Relaxed surfaces of MgPd3O7 (R-3)

Miller indices refer to the conventional cell with roughly a = 8.0 Å, c = 14.0 Å. A slab's termination, or an adsorbate's site, needn't be the most stable one. Unless it was free, the lattice is the bulk crystal's, which may come from another functional.

A (0001) slab (6 Mg, 42 O and 18 Pd atoms), relaxed in r2SCAN+rVV10:
66
Lattice="7.9731 0 0 -3.9866 6.9049 0 0 0 27.0963" pbc="T T F"
O 6.064 0.348 7.573
O 1.256 1.479 7.573
O 4.639 5.077 7.573
O 3.987 2.302 7.722
O -1.124 3.273 7.71
O 1.714 4.296 7.71
O -0.591 6.242 7.71
Mg 0 0 7.995
Pd 2.824 1.003 8.683
Pd 5.693 1.945 8.683
Pd 0.59 2.947 8.687
Pd 3.443 3.958 8.683
Pd -1.729 4.92 8.687
Pd 1.139 5.943 8.687
O -0.532 1.559 9.595
O 2.903 5.664 9.595
O -2.37 6.586 9.595
O 4.545 0.65 9.705
O 2.277 2.643 9.705
O 5.137 3.611 9.705
O 0 4.603 9.784
Mg 0 0 10.672
Mg 0 4.603 11.761
O 2.83 0.956 12.528
O 5.73 1.973 12.528
O 0.583 2.844 12.483
O 3.399 3.976 12.528
O -1.815 4.979 12.483
O 1.233 5.988 12.483
O 0 0 12.596
Pd 4.563 0.626 13.509
Pd 2.247 2.64 13.509
Pd 5.149 3.639 13.509
Pd -0.577 1.676 13.588
Pd 2.824 5.568 13.588
Pd -2.247 6.566 13.588
O 3.987 2.302 14.5
O 6.229 0.329 14.569
O 1.157 1.346 14.569
O -1.233 3.219 14.613
O 1.815 4.228 14.613
O 4.574 5.23 14.569
O -0.583 6.363 14.613
Mg 0 4.603 15.335
Mg 3.987 2.302 16.424
O 0 4.603 17.313
O -0.559 1.651 17.392
O 2.836 5.596 17.392
O -2.277 6.563 17.392
O 4.519 0.743 17.501
O 2.37 2.62 17.501
O 5.071 3.542 17.501
Pd 6.267 0.357 18.413
Pd 1.162 1.299 18.413
Pd -1.139 3.264 18.41
Pd 1.729 4.286 18.41
Pd 4.531 5.249 18.413
Pd -0.59 6.259 18.41
Mg 3.987 2.302 19.101
O 0 0 19.374
O 0.591 2.965 19.387
O -1.714 4.911 19.387
O 1.124 5.934 19.387
O 2.73 0.823 19.523
O 5.896 1.953 19.523
O 3.334 4.129 19.523
